Relaxed crystal structures

LiMnSi (P4/nmm), relaxed in r2SCAN:
{"group": "P4/nmm", "origin": 2, "cell": {"a": 3.858, "c": 6.263}, "sites": [["Mn", "2a", 0.75, 0.25, 0], ["Si", "2c", 0.25, 0.25, 0.2175], ["Li", "2c", 0.25, 0.25, 0.6589]]}

ThMnSiH (P4/nmm), relaxed in r2SCAN:
{"group": "P4/nmm", "origin": 2, "cell": {"a": 4.039, "c": 7.789}, "sites": [["Mn", "2a", 0.75, 0.25, 0], ["Si", "2c", 0.25, 0.25, 0.1812], ["Th", "2c", 0.25, 0.25, 0.6714], ["H", "2b", 0.75, 0.25, 0.5]]}

LaFeSiH (P4/nmm), relaxed in r2SCAN:
{"group": "P4/nmm", "origin": 2, "cell": {"a": 4.061, "c": 8.057}, "sites": [["Fe", "2a", 0.75, 0.25, 0], ["Si", "2c", 0.25, 0.25, 0.1545], ["La", "2c", 0.25, 0.25, 0.6711], ["H", "2b", 0.75, 0.25, 0.5]]}

LaFeSiH (P4/nmm), relaxed in PBEsol:
{"group": "P4/nmm", "origin": 2, "cell": {"a": 4.007, "c": 7.697}, "sites": [["Fe", "2a", 0.75, 0.25, 0], ["Si", "2c", 0.25, 0.25, 0.1341], ["La", "2c", 0.25, 0.25, 0.6778], ["H", "2b", 0.75, 0.25, 0.5]]}

YFeSiH (P4/nmm), relaxed in r2SCAN:
{"group": "P4/nmm", "origin": 2, "cell": {"a": 3.888, "c": 7.464}, "sites": [["Fe", "2a", 0.75, 0.25, 0], ["Si", "2c", 0.25, 0.25, 0.1766], ["Y", "2c", 0.25, 0.25, 0.6592], ["H", "2b", 0.75, 0.25, 0.5]]}

AcFeSiH (P4/nmm), relaxed in r2SCAN:
{"group": "P4/nmm", "origin": 2, "cell": {"a": 4.151, "c": 8.471}, "sites": [["Fe", "2a", 0.75, 0.25, 0], ["Si", "2c", 0.25, 0.25, 0.1414], ["Ac", "2c", 0.25, 0.25, 0.68], ["H", "2b", 0.75, 0.25, 0.5]]}

CaCoSiH (P4/nmm), relaxed in r2SCAN:
{"group": "P4/nmm", "origin": 2, "cell": {"a": 3.833, "c": 7.946}, "sites": [["Co", "2a", 0.75, 0.25, 0], ["Si", "2c", 0.25, 0.25, 0.1412], ["Ca", "2c", 0.25, 0.25, 0.6544], ["H", "2b", 0.75, 0.25, 0.5]]}

LaFeSiH (Pnma), relaxed in r2SCAN:
{"group": "Pnma", "cell": {"a": 9.174, "b": 4.099, "c": 7.236}, "sites": [["La", "4c", -0.0025, 0.25, 0.7451], ["Fe", "4c", 0.2624, 0.25, 0.0859], ["Si", "4c", 0.261, 0.25, 0.4195], ["H", "4c", 0.4432, 0.25, 0.082]]}

LaFeSiH (P4/mmm), relaxed in r2SCAN:
{"group": "P4/mmm", "cell": {"a": 4.073, "c": 15.962}, "sites": [["La", "1a", 0, 0, 0], ["Si", "2h", 0.5, 0.5, 0.0826], ["Fe", "4i", 0, 0.5, 0.1603], ["Si", "2g", 0, 0, 0.2386], ["La", "2h", 0.5, 0.5, 0.3243], ["H", "4i", 0, 0.5, 0.4161], ["La", "1b", 0, 0, 0.5]]}
